Relaxed crystal structures

LiBiO2 (Ibam), relaxed in r2SCAN+D3:
{"group": "Ibam", "cell": {"a": 5.293, "b": 18.148, "c": 4.655}, "sites": [["Li", "8g", 0, 0.2487, 0.25], ["Bi", "8j", 0.2435, 0.09, 0], ["O", "8j", 0.1533, 0.9162, 0], ["O", "8j", 0.246, 0.7023, 0]]}

SrBiO3 (P21/c), relaxed in r2SCAN+D3:
{"group": "P2_1/n", "cell": {"a": 5.926, "b": 6.111, "c": 8.464, "beta": 89.93}, "sites": [["Sr", "4e", 0.9859, 0.0508, 0.2506], ["Bi", "2c", 0, 0.5, 0], ["Bi", "2b", 0.5, 0, 0], ["O", "4e", 0.105, 0.4583, 0.2377], ["O", "4e", 0.7123, 0.3074, 0.0526], ["O", "4e", 0.1877, 0.2146, 0.9414]]}

Cs3Bi3O8 (P-3m1), relaxed in r2SCAN+D3:
{"group": "P-3m1", "cell": {"a": 6.407, "c": 8.353}, "sites": [["Cs", "1a", 0, 0, 0], ["Cs", "2d", "1/3", "2/3", 0.3234], ["Bi", "1b", 0, 0, 0.5], ["Bi", "2d", "1/3", "2/3", 0.7614], ["O", "2d", "1/3", "2/3", 0.996], ["O", "6i", 0.1652, 0.8348, 0.6662]]}

K3Bi3O8 (P-3), relaxed in r2SCAN+D3:
{"group": "P-3", "cell": {"a": 6.152, "c": 7.794}, "sites": [["Bi", "1a", 0, 0, 0], ["Bi", "2d", "1/3", "2/3", 0.2946], ["K", "1b", 0, 0, 0.5], ["K", "2d", "1/3", "2/3", 0.8599], ["O", "2d", "1/3", "2/3", 0.5455], ["O", "6g", 0.2114, 0.3308, 0.1799]]}

Na3Bi3O8 (Pm), relaxed in r2SCAN+D3:
{"group": "Pm", "cell": {"a": 5.88, "b": 3.336, "c": 9.933, "beta": 90.62}, "sites": [["Bi", "1a", 0, 0, 0], ["Bi", "1a", 0.5166, 0, 0.5117], ["Bi", "1b", 0.0776, 0.5, 0.3132], ["Na", "1b", 0.9581, 0.5, 0.6982], ["Na", "1b", 0.4581, 0.5, 0.8131], ["Na", "1b", 0.5714, 0.5, 0.1792], ["O", "1b", 0.2015, 0.5, 0.0912], ["O", "1b", 0.779, 0.5, 0.9597], ["O", "1b", 0.286, 0.5, 0.5512], ["O", "1b", 0.7189, 0.5, 0.4392], ["O", "1a", 0.3602, 0, 0.3178], ["O", "1a", 0.6669, 0, 0.6914], ["O", "1a", 0.169, 0, 0.8289], ["O", "1a", 0.868, 0, 0.1967]]}

K3Bi3O8 (Pm), relaxed in r2SCAN+D3:
{"group": "Pm", "cell": {"a": 6.521, "b": 3.372, "c": 10.47, "beta": 92.75}, "sites": [["Bi", "1a", 0, 0, 0], ["Bi", "1a", 0.5055, 0, 0.4835], ["Bi", "1b", 0.0828, 0.5, 0.2971], ["K", "1b", 0.9581, 0.5, 0.6716], ["K", "1b", 0.4573, 0.5, 0.8024], ["K", "1b", 0.5671, 0.5, 0.1618], ["O", "1b", 0.1788, 0.5, 0.0928], ["O", "1b", 0.8037, 0.5, 0.9523], ["O", "1b", 0.2996, 0.5, 0.5228], ["O", "1b", 0.6802, 0.5, 0.412], ["O", "1a", 0.3259, 0, 0.3039], ["O", "1a", 0.6468, 0, 0.6551], ["O", "1a", 0.1547, 0, 0.8433], ["O", "1a", 0.8903, 0, 0.1857]]}

Na3Bi3O8 (P2/m), relaxed in r2SCAN+D3:
{"group": "P2/m", "cell": {"a": 6.769, "b": 3.33, "c": 9.822, "beta": 91.29}, "sites": [["Bi", "1a", 0, 0, 0], ["Bi", "2n", 0.2664, 0.5, 0.7426], ["Na", "1d", 0.5, 0, 0], ["Na", "1c", 0, 0, 0.5], ["Na", "1g", 0.5, 0, 0.5], ["O", "2n", 0.2433, 0.5, 0.9618], ["O", "2m", 0.0519, 0, 0.7617], ["O", "2m", 0.4639, 0, 0.7625], ["O", "2n", 0.2511, 0.5, 0.5409]]}

Na7Bi3O10 (C2/m), relaxed in r2SCAN+D3:
{"group": "C2/m", "cell": {"a": 5.85, "b": 16.618, "c": 5.779, "beta": 109.45}, "sites": [["Bi", "2a", 0, 0, 0], ["Bi", "4g", 0, 0.391, 0], ["Na", "4g", 0, 0.2027, 0], ["Na", "2d", 0, 0.5, 0.5], ["Na", "4h", 0, 0.2937, 0.5], ["Na", "4h", 0, 0.1044, 0.5], ["O", "4i", 0.2158, 0.5, 0.2128], ["O", "8j", 0.2745, 0.098, 0.2183], ["O", "8j", 0.2297, 0.3119, 0.2357]]}

Na7Bi3O10 (P-1), relaxed in r2SCAN+D3:
{"group": "P-1", "cell": {"a": 5.854, "b": 8.799, "c": 6.676, "alpha": 55.52, "beta": 107.67, "gamma": 109.62}, "sites": [["Bi", "1a", 0, 0, 0], ["Bi", "2i", 0.3911, 0.7842, -0.0035], ["Na", "2i", 0.2023, 0.4056, -0.0023], ["Na", "1b", 0, 0, 0.5], ["Na", "2i", 0.1932, 0.4033, 0.485], ["Na", "2i", 0.4111, 0.785, 0.5158], ["O", "2i", 0.6757, 0.9175, 0.211], ["O", "2i", 0.3318, 0.1073, 0.2203], ["O", "2i", 0.1365, 0.7164, 0.2185], ["O", "2i", 0.4981, 0.5326, 0.2313], ["O", "2i", 0.8764, 0.2807, 0.2414]]}
